Relaxed point defects in B5C7Si7 (Cm)

Each is one defect in a periodic cell, named by the atoms that it adds and removes. Nearby atoms may have rearranged, and its site needn't be the most stable one. Unless it was free, the lattice is the bulk crystal's, which may come from another functional.

One Si vacancy (B30C42Si41), relaxed in r2SCAN:
113
Lattice="10.5788 0 0.0476 -15.8683 9.2382 -0.0715 0.0521 0 11.7287" pbc="T T T"
B 0.867 1.43 0.297
B -4.447 4.458 0.263
B 0.843 4.781 0.287
B -9.63 7.639 0.308
B -4.422 7.808 0.273
C 9.038 0 0.405
B 6.238 1.599 0.38
C 3.679 3.042 0.391
C -1.611 6.197 0.367
Si 1.829 3.089 0.897
Si -3.46 6.149 0.873
Si 7.233 0 1.008
B -11.121 7.204 1.225
B 1.099 0 1.306
B -0.481 0.925 1.346
B 4.747 2.034 1.297
B -4.226 3.042 1.308
B -5.821 3.939 1.303
B -0.532 5.3 1.327
B -9.516 6.196 1.285
B -5.771 8.313 1.323
C -3.536 3.076 2.75
C -6.118 4.55 2.744
C -8.826 6.163 2.726
C -11.407 7.672 2.737
C 1.758 0 2.783
C -0.826 1.497 2.791
C 4.461 1.567 2.808
C 1.799 3.086 2.823
C -0.829 4.688 2.768
C -3.49 6.153 2.799
C -6.115 7.741 2.768
C 7.12 0 2.891
Si -7.014 6.149 3.239
Si 3.557 0 3.297
Si -1.724 3.089 3.262
Si -9.651 7.711 3.432
Si 6.217 1.528 3.503
Si 0.93 1.554 3.477
Si 3.542 3.068 3.503
Si -4.366 4.627 3.452
Si 0.924 4.611 3.476
Si -1.747 6.17 3.479
Si -4.359 7.684 3.453
Si 8.86 0 3.56
C -1.724 3.087 5.223
C -7.013 6.151 5.199
C 3.56 0 5.267
C -4.373 4.628 5.338
C -9.653 7.709 5.31
C -4.368 7.681 5.344
C 8.848 0 5.421
C 6.215 1.529 5.382
C 0.922 1.557 5.368
C 3.541 3.078 5.386
C 0.916 4.61 5.362
C -1.749 6.16 5.362
Si 1.789 0 5.919
Si 4.438 1.54 5.934
Si -0.862 1.561 5.949
Si -3.475 3.083 5.911
Si -6.155 4.627 5.93
Si -8.765 6.155 5.887
Si -11.431 7.698 5.863
Si -6.152 7.677 5.925
Si 7.09 0 6.049
Si 1.784 3.087 6.05
Si -0.866 4.612 5.954
Si -3.505 6.151 6.026
C 1.782 0 7.831
C -0.867 1.555 7.832
C -3.491 3.072 7.778
C -6.172 4.603 7.824
C -0.882 4.635 7.848
C -8.78 6.166 7.754
C -11.431 7.698 7.784
C -6.157 7.683 7.808
C 4.437 1.54 7.856
C 7.087 0 7.973
C 1.768 3.093 8.006
C -3.521 6.145 7.982
Si 3.549 0 8.14
Si -7.043 6.151 8.444
Si -9.65 7.678 8.447
Si 0.876 1.521 8.536
Si 6.219 1.56 8.518
Si -1.754 3.087 8.467
Si -4.416 4.544 8.498
Si 0.874 4.694 8.522
Si -4.413 7.717 8.512
Si 8.873 0 8.566
Si 3.556 3.061 8.592
Si -1.734 6.178 8.568
B 0.569 0.888 10.426
B 5.839 2.032 10.437
B -4.794 3.844 10.38
B 0.495 5.394 10.403
B -10.03 7.207 10.365
B -4.72 8.351 10.402
B 9.557 0 10.495
B 4.231 2.867 10.533
B -1.058 6.371 10.51
Si -7.092 6.13 10.833
Si -1.802 3.109 10.857
C 1.643 0 11.413
B 4.854 0.944 11.438
B -0.788 1.453 11.438
C -3.661 3.046 11.4
B -6.126 4.426 11.392
B -0.837 4.812 11.416
C -8.951 6.192 11.376
B -6.077 7.785 11.414
B -11.014 8.294 11.366
